Relaxed structures from a DFT study of an O vacancy near the interface of amorphous HfO2 on amorphous InGaZn4O7

They can include metastable forms and reference structures, such as a clean host or a free molecule. Learned potentials proposed many of the starting structures, and made any amorphous part.

A periodic cell (Ga11Hf40In11O156Zn44, charge +2), relaxed in r2SCAN:
262
Lattice="11 0 0 0 11 0 0 0 26.5684" pbc="T T T"
O 4.419 8.596 0.105
O 0.008 7.15 0.526
O 2.988 6.44 0.619
O 9.732 9.51 0.762
In 1.448 2.52 0.863
O 6.814 8.937 0.901
Zn 7.39 7.073 1.095
O 1.923 9.991 1.163
Zn 0.088 10.81 1.202
O 6.199 5.541 1.302
Zn 5.923 1.77 1.404
O 1.315 4.476 1.484
Zn 2.932 8.348 1.454
In 7.993 10.49 1.612
O 5.241 10.937 1.56
Zn 4.451 5.988 1.975
Zn 3.383 0.071 2.119
O 10.86 1.568 2.079
Zn 10.177 7.878 2.161
O 7.811 1.421 2.336
O 2.622 1.831 2.457
O 5.379 3.245 2.498
Zn 5.591 9.082 2.533
O 8.903 4.118 2.679
Zn 6.923 4.345 2.699
Ga 9.287 2.358 2.832
O 8.447 7.247 2.757
O 4.239 7.79 2.855
Zn 1.484 5.18 3.24
O 3.47 5.41 3.598
O 0.124 6.518 3.623
O 7.065 9.931 3.583
In 3.755 3.204 3.72
Zn 0.999 1.851 3.753
O 10.297 9.206 3.841
O 3.973 10.585 3.975
In 9.04 5.716 4.123
Zn 5.786 0.232 4.35
O 1.745 3.529 4.434
O 2.199 8.366 4.518
Zn 8.243 8.745 4.539
O 9.97 1.884 4.551
O 7.085 4.88 4.609
Ga 3.606 7.022 4.63
Ga 0.412 7.971 4.738
Zn 10.171 10.944 4.747
O 5.052 2.064 5
O 1.275 0.297 5.093
Ga 2.748 10.03 5.165
Zn 6.391 3.36 5.49
O 8.292 7.196 5.661
O 5.074 7.394 5.675
Zn 1.068 4.702 5.918
O 10.07 4.975 5.853
Zn 9.578 3.087 6.137
Zn 6.532 6.144 6.094
O 8.895 10.347 6.082
O 2.418 6.116 6.221
O 6.019 10.849 6.349
O 0.107 7.949 6.542
Ga 1.191 1.367 6.645
Zn 4.693 1.315 6.748
O 7.784 2.415 6.724
Zn 5.383 8.987 6.724
Ga 7.704 0.493 6.918
O 0.492 3.025 6.924
O 5.356 4.506 6.867
O 3.305 9.478 6.869
In 9.481 6.585 7.325
O 2.867 1.122 7.372
Zn 10.245 9.575 7.384
Zn 3.72 5.308 7.479
Zn 2.005 7.689 7.532
O 0.053 0.356 7.686
O 7.637 5.531 7.951
O 6.363 8.348 8.326
In 6.584 3.662 8.418
O 5.235 2.023 8.49
Ga 2.68 10.472 8.454
O 7.708 0.274 8.732
Zn 0.659 3.904 8.726
O 10.7 5.586 8.731
O 9.419 8.396 8.744
O 3.484 6.919 8.827
O 1.427 9.134 8.79
O 2.623 4.165 8.869
Zn 3.328 2.373 9.202
Ga 0.239 0.947 9.435
Zn 4.649 8.367 9.419
Zn 5.758 0.547 9.606
In 6.753 6.468 9.589
O 4.203 10.258 9.58
O 2.048 0.793 9.808
O 10.698 2.623 9.825
In 7.727 9.356 9.786
O 5.348 4.913 10.013
In 10.959 8.96 10.317
Zn 8.272 1.371 10.417
O 7.373 3.138 10.402
In 3.29 5.528 10.437
O 10.107 10.896 10.378
Ga 10.293 5.933 10.467
O 6.064 8.01 10.832
O 8.438 6.14 10.875
O 4.073 2.114 11.038
O 0.562 7.125 11.064
O 6.913 10.996 11.085
Zn 5.577 3.374 11.355
In 3.332 0.005 11.515
O 8.945 8.882 11.5
Zn 8.42 4.288 11.637
O 10.42 4.576 11.736
Zn 10.781 2.651 11.781
O 1.587 9.816 11.919
O 2.287 4.609 12.071
O 3.715 6.902 12.094
Zn 2.075 7.976 12.17
Zn 9.409 10.65 12.237
O 9.088 1.628 12.282
Zn 2.755 2.689 12.408
Zn 8.288 7.402 12.543
Ga 5.178 7.968 12.526
O 4.699 9.747 12.577
Zn 6.367 10.793 12.929
O 1.02 1.839 13.003
Zn 0.575 5.478 13.068
O 5.146 4.031 13.156
O 6.524 7.059 13.426
O 3.714 0.96 13.459
O 8.179 4.135 13.57
Zn 3.501 5.162 13.581
Zn 1.039 10.891 13.686
O 6.537 1.628 13.769
Ga 8.262 2.299 13.841
O 1.376 7.163 13.778
O 9.533 6.701 13.886
O 10.198 10.019 13.885
Zn 6.473 5.111 13.983
Zn 10.729 8.165 14.309
O 7.125 9.619 14.302
O 2.965 3.238 14.415
Zn 4.068 10.292 14.606
Hf 4.813 2.247 14.675
O 10.941 4.311 14.653
O 4.49 8.269 14.775
O 2.156 9.791 14.913
Hf 1.14 2.729 14.989
O 9.282 1.551 15.177
Hf 9.277 5.292 15.337
O 3.114 5.805 15.4
Hf 2.556 7.76 15.422
Hf 8.71 10.371 15.366
Hf 6.47 7.875 15.537
O 7.251 5.932 15.618
O 0.951 0.935 15.709
O 4.757 0.713 16.037
O 5.137 3.798 16.021
O 8.434 8.384 16.118
O 0.613 7.999 16.154
O 8.198 3.804 16.25
O 7.507 0.49 16.564
O 10.205 10.049 16.64
O 1.856 3.341 16.826
Hf 1.275 10.3 16.887
Hf 3.414 4.655 17.045
O 5.351 6.567 17.034
O 9.801 6.058 17.139
O 5.848 9.099 17.073
Hf 8.721 2.092 17.206
O 2.854 8.769 17.226
Hf 6.599 4.745 17.372
Hf 10.042 8.074 17.431
Hf 5.817 0.063 17.686
O 10.251 3.541 18.069
O 1.929 0.651 18.201
Hf 4.427 7.92 18.221
O 10.128 1.062 18.31
O 7.231 2.86 18.33
O 2.95 6.192 18.297
Hf 0.908 2.311 18.493
O 4.88 4.278 18.482
O 0.284 9.405 18.665
O 7.679 5.845 18.785
O 8.731 8.666 18.928
O 7.471 0.244 19.027
O 4.627 9.89 19.011
O 5.095 1.475 19.238
Hf 9.568 5.115 19.182
O 2.297 3.764 19.26
O 0.32 6.841 19.384
Hf 9.366 10.604 19.548
O 5.616 7.414 19.848
Hf 4.194 3.221 20.044
Hf 1.871 5.656 20.048
Hf 7.176 1.96 20.289
Hf 7.648 7.645 20.265
O 8.606 3.642 20.381
Hf 1.095 8.744 20.352
O 0.562 2.042 20.512
O 2.803 7.539 20.557
Hf 4.338 10.948 20.631
O 10.91 4.653 20.76
O 8.95 1.092 20.861
O 9.028 6.438 20.95
O 2.398 10.221 21.002
O 5.884 3.396 21.11
O 10.918 10.365 21.059
O 3.329 1.681 21.172
O 3.536 4.925 21.247
O 8.375 9.512 21.309
O 6.146 0.501 21.455
Hf 9.927 2.731 21.57
Hf 4.692 7.366 21.694
Hf 1.56 0.89 21.856
O 4.756 9.409 21.932
O 0.151 8.076 22.097
O 6.749 7.955 22.16
Hf 10.222 5.813 22.448
O 1.387 5.856 22.364
O 7.858 2.533 22.688
O 5.756 5.878 22.653
Hf 6.619 10.006 22.716
Hf 9.847 9.937 22.785
O 10.779 1.105 22.98
O 1.76 2.949 22.968
Hf 6.519 4.057 22.957
Hf 2.87 4.52 23.131
O 10.325 3.893 23.226
O 8.31 5.473 23.424
O 3.533 7.326 23.364
O 4.604 3.459 23.628
Hf 1.475 7.563 23.587
O 8.283 10.897 23.611
O 2.326 0.485 23.807
O 8.879 8.316 23.801
Hf 7.151 7.063 24.083
O 5.714 0.553 24.241
O 0.158 9.463 24.422
O 10.93 6.623 24.512
O 6.106 8.867 24.51
Hf 0.427 2.369 24.557
Hf 7.698 1.52 24.673
Hf 4.074 1.831 24.84
O 2.435 5.652 24.815
Zn 9.132 4.163 24.916
O 7.178 3.596 24.963
O 9.482 2.094 25.17
O 5.662 6.107 25.248
O 2.228 8.383 25.281
O 2.354 2.768 25.534
Hf 3.962 7.12 25.453
Hf 1.935 10.383 25.47
Hf 9.874 8.127 25.62
O 10.998 4.064 25.77
O 3.753 0.101 25.94
O 8.276 6.979 25.897
O 0.698 0.864 26.123
Hf 5.622 10.149 26.083
O 7.291 0.397 26.346
O 5.13 2.575 26.315
Zn 5.931 4.386 26.281
Hf 1.105 5.626 26.424

A periodic cell (Ga11Hf40In11O156Zn44), relaxed in r2SCAN:
262
Lattice="11 0 0 0 11 0 0 0 26.5684" pbc="T T T"
O 4.41 8.581 0.079
O 10.994 7.127 0.488
O 2.977 6.422 0.592
O 9.731 9.498 0.708
In 1.453 2.496 0.86
O 6.803 8.935 0.884
Zn 7.377 7.072 1.083
O 1.917 9.975 1.128
Zn 0.082 10.793 1.209
O 6.191 5.536 1.267
Zn 5.904 1.764 1.406
O 1.299 4.46 1.462
Zn 2.936 8.339 1.455
O 5.225 10.93 1.524
In 8.001 10.48 1.598
Zn 4.447 5.962 1.965
Zn 3.375 0.054 2.124
O 10.852 1.562 2.051
Zn 10.182 7.862 2.144
O 7.795 1.427 2.284
O 2.619 1.81 2.45
O 5.346 3.26 2.452
Zn 5.589 9.081 2.543
O 8.893 4.12 2.628
Zn 6.909 4.334 2.675
O 8.442 7.241 2.723
Ga 9.274 2.359 2.803
O 4.245 7.771 2.824
Zn 1.469 5.164 3.228
O 3.456 5.396 3.571
O 0.116 6.519 3.58
O 7.068 9.935 3.562
Zn 0.984 1.841 3.748
In 3.751 3.195 3.729
O 10.3 9.198 3.795
O 3.991 10.552 3.957
In 9.037 5.705 4.094
Zn 5.798 0.234 4.352
O 1.725 3.523 4.41
O 9.953 1.882 4.518
O 2.201 8.355 4.473
Zn 8.248 8.742 4.521
O 7.081 4.874 4.574
Ga 3.597 6.997 4.621
Ga 0.414 7.966 4.709
Zn 10.168 10.939 4.704
O 5.067 2.052 4.979
O 1.27 0.279 5.075
Ga 2.749 10.013 5.147
Zn 6.41 3.351 5.48
O 8.301 7.186 5.631
O 5.087 7.385 5.629
O 10.081 4.967 5.824
Zn 1.075 4.687 5.905
O 8.902 10.328 6.048
Zn 9.586 3.078 6.116
Zn 6.54 6.133 6.073
O 2.433 6.107 6.19
O 6.023 10.839 6.346
O 0.124 7.941 6.52
Ga 1.195 1.347 6.634
Zn 4.702 1.322 6.74
O 7.795 2.401 6.713
Zn 5.391 8.97 6.686
Ga 7.718 0.482 6.889
O 0.489 3.006 6.918
O 5.371 4.492 6.853
O 3.301 9.443 6.851
In 9.498 6.564 7.297
Zn 10.249 9.566 7.341
O 2.875 1.093 7.353
Zn 3.726 5.281 7.454
Zn 2.021 7.679 7.508
O 0.065 0.337 7.694
O 7.667 5.51 7.919
O 6.376 8.322 8.288
In 6.622 3.631 8.392
Ga 2.7 10.45 8.437
O 5.236 2.011 8.499
O 7.735 0.26 8.713
Zn 0.664 3.88 8.713
O 10.705 5.563 8.732
O 9.43 8.39 8.715
O 3.485 6.894 8.807
O 1.46 9.106 8.806
O 2.628 4.144 8.85
Zn 3.338 2.359 9.196
Ga 0.269 0.931 9.44
Zn 4.66 8.342 9.355
Zn 5.809 0.506 9.548
In 6.762 6.434 9.551
O 4.239 10.241 9.557
In 7.728 9.329 9.749
O 2.081 0.776 9.799
O 10.755 2.607 9.88
O 5.352 4.9 10.016
In 10.934 8.925 10.263
Zn 8.3 1.377 10.393
O 7.388 3.129 10.416
In 3.293 5.496 10.411
O 10.142 10.883 10.396
Ga 10.297 5.894 10.466
O 6.086 8.001 10.793
O 8.44 6.12 10.877
O 4.036 2.146 11.069
O 0.553 7.11 11.07
O 6.951 10.996 11.082
Zn 5.58 3.368 11.335
In 3.402 0.026 11.48
O 8.939 8.861 11.485
Zn 8.423 4.273 11.647
Zn 10.815 2.638 11.835
O 10.427 4.566 11.776
O 1.661 9.837 11.915
O 2.276 4.618 12.1
O 3.736 6.891 12.096
Zn 2.103 7.975 12.079
Zn 9.351 10.636 12.207
O 9.109 1.634 12.288
Ga 5.201 7.981 12.448
Zn 2.746 2.696 12.469
Zn 8.271 7.377 12.512
O 4.725 9.753 12.571
Zn 6.383 10.801 12.918
Zn 0.61 5.532 13.049
O 1.003 1.831 13.175
O 5.164 4.038 13.153
O 6.489 7.084 13.443
O 3.753 0.981 13.476
Zn 3.548 5.219 13.53
Zn 1.045 10.837 13.541
O 8.196 4.152 13.603
O 1.375 7.279 13.733
O 6.561 1.629 13.782
Ga 8.279 2.308 13.831
O 9.518 6.724 13.881
O 10.198 10.053 13.859
Zn 6.474 5.117 14.02
Zn 10.701 8.196 14.285
O 7.136 9.641 14.318
O 2.994 3.263 14.463
Zn 4.057 10.367 14.639
Hf 4.849 2.285 14.675
O 10.998 4.389 14.696
O 4.462 8.408 14.85
O 2.069 10.021 15.03
Hf 1.16 2.821 15.085
O 9.287 1.558 15.175
Hf 9.283 5.326 15.335
O 3.139 5.937 15.322
Hf 2.522 7.869 15.381
Hf 8.732 10.396 15.366
Hf 6.476 7.923 15.524
O 7.267 5.977 15.64
O 5.223 3.873 15.967
O 4.784 0.779 16.073
O 0.597 7.948 16.123
O 8.446 8.414 16.121
O 0.824 1.315 16.302
O 8.235 3.831 16.267
O 7.55 0.484 16.605
O 10.261 10.065 16.599
O 1.957 3.55 16.866
Hf 3.525 4.818 16.967
O 5.298 6.549 17.014
Hf 1.286 10.394 17.013
O 5.871 9.099 17.094
Hf 8.775 2.107 17.206
O 9.791 6.072 17.152
O 2.821 8.803 17.238
Hf 6.636 4.738 17.38
Hf 10.06 8.088 17.416
Hf 5.837 0.076 17.708
O 10.278 3.538 18.066
Hf 4.414 7.941 18.207
O 7.248 2.837 18.315
O 2.966 6.213 18.323
O 2.037 0.6 18.423
O 10.103 1.041 18.362
Hf 0.969 2.295 18.378
O 4.894 4.268 18.455
O 0.292 9.399 18.655
O 7.678 5.852 18.789
O 8.738 8.662 18.921
O 4.622 9.896 19.003
O 7.435 0.217 19.073
O 5.092 1.48 19.236
Hf 9.583 5.122 19.172
O 2.259 3.727 19.344
O 0.316 6.837 19.371
Hf 9.339 10.603 19.571
O 5.606 7.416 19.824
Hf 4.176 3.22 20.017
Hf 1.858 5.632 20.054
Hf 7.16 1.962 20.306
Hf 7.641 7.642 20.251
O 8.607 3.638 20.358
Hf 1.091 8.733 20.356
O 0.542 2.027 20.467
O 2.786 7.542 20.568
Hf 4.313 10.945 20.625
O 10.904 4.658 20.746
O 8.925 1.084 20.886
O 9.021 6.438 20.941
O 2.386 10.203 21.04
O 10.902 10.353 21.048
O 5.866 3.405 21.094
O 3.336 1.682 21.185
O 3.552 4.952 21.233
O 8.361 9.503 21.306
O 6.115 0.501 21.457
Hf 9.944 2.724 21.529
Hf 4.68 7.348 21.673
Hf 1.544 0.903 21.816
O 4.745 9.396 21.913
O 6.737 7.948 22.14
O 0.142 8.066 22.081
O 1.38 5.844 22.336
Hf 10.206 5.803 22.445
O 5.758 5.872 22.625
O 7.816 2.524 22.663
Hf 6.601 9.999 22.707
Hf 9.837 9.935 22.779
O 1.747 2.962 22.946
O 10.773 1.104 22.953
Hf 6.503 4.051 22.951
Hf 2.869 4.523 23.112
O 10.306 3.882 23.193
O 3.53 7.291 23.346
O 8.299 5.466 23.412
O 4.592 3.453 23.614
Hf 1.469 7.549 23.565
O 8.271 10.894 23.591
O 2.293 0.509 23.8
O 8.868 8.312 23.78
Hf 7.135 7.057 24.066
O 5.703 0.538 24.217
O 0.149 9.454 24.401
Hf 0.427 2.349 24.539
O 10.915 6.614 24.471
O 6.1 8.859 24.491
Hf 7.68 1.511 24.662
Hf 4.056 1.814 24.815
O 2.413 5.641 24.791
Zn 9.126 4.145 24.897
O 7.174 3.589 24.952
O 9.473 2.08 25.134
O 5.646 6.086 25.212
O 2.229 8.378 25.243
Hf 3.95 7.102 25.443
O 2.349 2.763 25.524
Hf 1.919 10.376 25.454
Hf 9.86 8.117 25.604
O 10.985 4.055 25.73
O 3.741 0.083 25.904
O 8.258 6.974 25.873
O 0.682 0.855 26.102
Hf 5.614 10.139 26.077
O 7.297 0.368 26.312
O 5.131 2.546 26.281
Zn 5.923 4.365 26.277
Hf 1.095 5.603 26.411

A periodic cell (Ga11Hf40In11O156Zn44), relaxed in r2SCAN:
262
Lattice="11 0 0 0 11 0 0 0 26.5684" pbc="T T T"
O 3.235 6.397 0.363
O 10.864 6.851 0.641
O 9.797 9.484 0.746
O 6.594 8.818 0.831
In 1.597 2.523 0.87
Zn 7.427 7.045 1.108
O 1.963 9.948 1.138
Zn 0.145 10.829 1.137
Zn 5.991 1.72 1.338
O 6.274 5.497 1.319
Zn 2.945 8.251 1.251
O 1.542 4.525 1.396
In 7.947 10.341 1.544
O 5.27 10.893 1.526
Zn 4.482 5.922 1.888
O 10.93 1.605 1.971
Zn 3.405 0.011 2.116
O 7.861 1.33 2.215
Zn 10.199 7.79 2.206
O 5.342 3.198 2.353
O 2.667 1.766 2.482
O 8.901 4.053 2.643
Zn 5.535 9.055 2.616
Ga 9.313 2.293 2.749
Zn 6.914 4.244 2.695
O 4.181 7.746 2.685
O 8.431 7.241 2.784
Zn 1.497 5.14 3.198
O 3.515 5.366 3.531
O 7.081 9.872 3.533
O 0.13 6.448 3.632
Zn 1.011 1.808 3.735
In 3.794 3.177 3.709
O 10.325 9.126 3.827
O 4.05 10.466 3.945
In 9.038 5.645 4.106
Zn 5.841 0.213 4.338
O 1.745 3.509 4.37
O 9.995 1.812 4.471
O 2.222 8.307 4.485
Zn 8.261 8.67 4.505
O 7.08 4.821 4.572
Ga 3.598 6.948 4.589
Ga 0.443 7.905 4.74
Zn 10.193 10.876 4.697
O 5.095 2.023 4.959
O 1.311 0.235 5.062
Ga 2.784 9.966 5.136
Zn 6.44 3.307 5.513
O 5.119 7.385 5.527
O 8.3 7.13 5.651
O 10.083 4.908 5.833
Zn 1.083 4.647 5.877
O 8.922 10.281 6.047
Zn 9.614 3.01 6.091
Zn 6.531 6.103 6.053
O 2.457 6.06 6.166
O 6.043 10.805 6.327
O 0.141 7.884 6.547
Ga 1.218 1.294 6.626
Zn 4.719 1.28 6.727
O 7.825 2.349 6.705
Zn 5.402 8.931 6.662
Ga 7.737 0.432 6.89
O 0.516 2.957 6.894
O 5.388 4.477 6.853
O 3.321 9.403 6.851
In 9.502 6.513 7.306
O 2.897 1.053 7.352
Zn 10.259 9.518 7.35
Zn 3.72 5.226 7.453
Zn 2.029 7.636 7.514
O 0.081 0.293 7.688
O 7.685 5.456 7.941
O 6.375 8.28 8.267
In 6.628 3.597 8.405
Ga 2.707 10.412 8.439
O 5.245 1.977 8.488
O 7.734 0.218 8.715
Zn 0.669 3.843 8.694
O 10.727 5.534 8.736
O 9.435 8.354 8.73
O 2.635 4.107 8.847
O 3.487 6.855 8.796
O 1.466 9.07 8.813
Zn 3.344 2.32 9.189
Zn 4.661 8.311 9.335
Ga 0.27 0.897 9.434
In 6.763 6.402 9.544
Zn 5.807 0.473 9.551
O 4.242 10.208 9.56
O 2.083 0.743 9.796
In 7.729 9.295 9.753
O 10.751 2.576 9.857
O 5.353 4.869 10.021
In 10.943 8.904 10.282
Zn 8.292 1.337 10.411
O 7.381 3.091 10.424
In 3.294 5.469 10.413
O 10.145 10.864 10.411
Ga 10.296 5.866 10.464
O 6.086 7.974 10.774
O 8.439 6.099 10.877
O 4.033 2.115 11.069
O 0.539 7.081 11.097
O 6.94 10.967 11.09
Zn 5.574 3.34 11.348
O 8.939 8.847 11.492
In 3.398 10.994 11.488
Zn 8.414 4.248 11.641
Zn 10.788 2.602 11.813
O 10.414 4.531 11.766
O 1.652 9.795 11.909
O 2.259 4.604 12.087
O 3.735 6.865 12.097
Zn 2.099 7.937 12.11
Zn 9.346 10.611 12.232
O 9.09 1.605 12.311
Zn 2.724 2.675 12.44
Ga 5.2 7.96 12.427
Zn 8.274 7.363 12.513
O 4.724 9.724 12.566
Zn 6.367 10.796 12.936
Zn 0.582 5.523 13.044
O 0.99 1.771 13.125
O 5.142 4.027 13.158
O 6.49 7.098 13.441
O 3.753 0.941 13.488
Zn 1.036 10.785 13.536
O 8.168 4.135 13.59
Zn 3.506 5.185 13.553
O 6.538 1.629 13.797
O 1.371 7.255 13.77
Ga 8.262 2.291 13.86
O 9.522 6.706 13.874
O 10.187 10.027 13.894
Zn 6.449 5.128 13.989
Zn 10.694 8.17 14.344
O 7.135 9.659 14.345
O 2.946 3.225 14.412
Hf 4.817 2.29 14.679
O 10.96 4.344 14.66
Zn 4.04 10.349 14.658
O 4.445 8.404 14.879
Hf 1.102 2.759 15.03
O 2.05 9.989 15.035
O 9.288 1.559 15.203
Hf 9.247 5.288 15.302
O 3.133 5.907 15.352
Hf 2.522 7.839 15.424
Hf 8.736 10.387 15.409
Hf 6.472 7.932 15.542
O 7.239 5.968 15.609
O 5.153 3.871 15.989
O 4.767 0.799 16.099
O 0.59 7.948 16.176
O 8.43 8.406 16.155
O 0.799 1.276 16.293
O 8.184 3.805 16.25
O 7.545 0.499 16.633
O 10.241 10.041 16.665
O 1.892 3.52 16.775
Hf 3.449 4.778 17.009
O 5.342 6.62 17.035
Hf 1.277 10.363 17.018
O 9.718 6.05 17.104
O 5.874 9.147 17.107
O 2.841 8.834 17.25
Hf 8.745 2.127 17.265
Hf 6.617 4.79 17.367
Hf 10.054 8.054 17.488
Hf 5.836 0.117 17.71
O 10.255 3.528 18.082
Hf 4.431 7.986 18.222
Hf 0.977 2.283 18.325
O 2.941 6.277 18.283
O 2.047 0.595 18.399
O 10.104 1.043 18.409
O 7.279 2.947 18.388
O 4.896 4.348 18.442
O 0.319 9.363 18.69
O 7.643 5.905 18.793
O 8.703 8.719 18.985
O 4.651 9.947 19.031
O 7.449 0.361 19.112
Hf 9.565 5.166 19.135
O 5.108 1.559 19.244
O 2.296 3.782 19.157
O 0.178 6.741 19.185
Hf 9.284 10.657 19.625
O 5.506 7.45 19.929
Hf 4.184 3.306 19.987
Hf 1.799 5.672 19.968
Hf 7.582 7.659 20.312
Hf 7.167 2.087 20.403
Hf 1.091 8.875 20.425
O 0.664 2.054 20.458
O 8.636 3.686 20.476
Hf 4.352 0.071 20.61
O 2.721 7.59 20.559
O 10.949 4.666 20.696
O 9.028 6.476 20.872
O 8.93 1.171 20.992
O 2.411 10.299 21.036
O 5.875 3.659 21.076
O 3.414 4.89 21.109
O 10.874 10.436 21.073
O 3.379 1.79 21.222
O 8.285 9.529 21.396
O 6.133 0.584 21.478
Hf 10.092 2.771 21.487
Hf 4.502 7.593 21.748
Hf 1.63 0.974 21.898
O 4.779 9.558 21.916
O 0.053 8.074 22.011
O 6.641 7.827 22.224
O 1.374 5.924 22.278
Hf 10.182 5.82 22.382
Hf 6.61 10.05 22.745
O 7.467 2.547 22.787
Hf 9.821 10.103 22.832
O 10.825 1.159 22.979
O 1.723 2.977 23.012
Hf 6.495 4.204 22.996
Hf 2.922 4.592 23.021
O 4.651 6.076 23.075
O 10.143 3.953 23.155
O 7.999 5.666 23.169
O 3.231 8.174 23.486
O 8.235 0.064 23.589
O 4.616 3.493 23.628
Hf 1.327 7.614 23.579
O 2.483 0.513 23.832
O 8.929 8.56 23.992
O 5.67 0.444 24.233
O 0.338 9.551 24.191
Hf 7.363 7.24 24.296
O 10.73 6.536 24.352
O 6.073 8.843 24.503
Hf 0.504 2.276 24.627
O 2.451 5.827 24.599
Hf 4.064 1.814 24.744
Hf 7.594 1.63 24.768
O 7.418 3.812 24.987
Zn 9.313 4.137 25.035
Hf 4.102 7.058 25.085
O 9.5 2.062 25.171
O 5.867 6.178 25.314
Hf 2.148 10.176 25.486
O 2.478 2.816 25.566
O 0.166 4.062 25.696
O 1.424 8.058 25.651
Hf 10.151 8.149 25.688
O 0.88 0.75 26.044
O 8.467 7.038 25.989
O 3.75 0.315 26.073
O 5.55 2.451 26.059
O 3.904 8.847 26.067
Hf 5.545 10.19 26.053
O 7.327 0.252 26.274
Zn 6.098 4.375 26.316
Hf 1.241 5.707 26.375
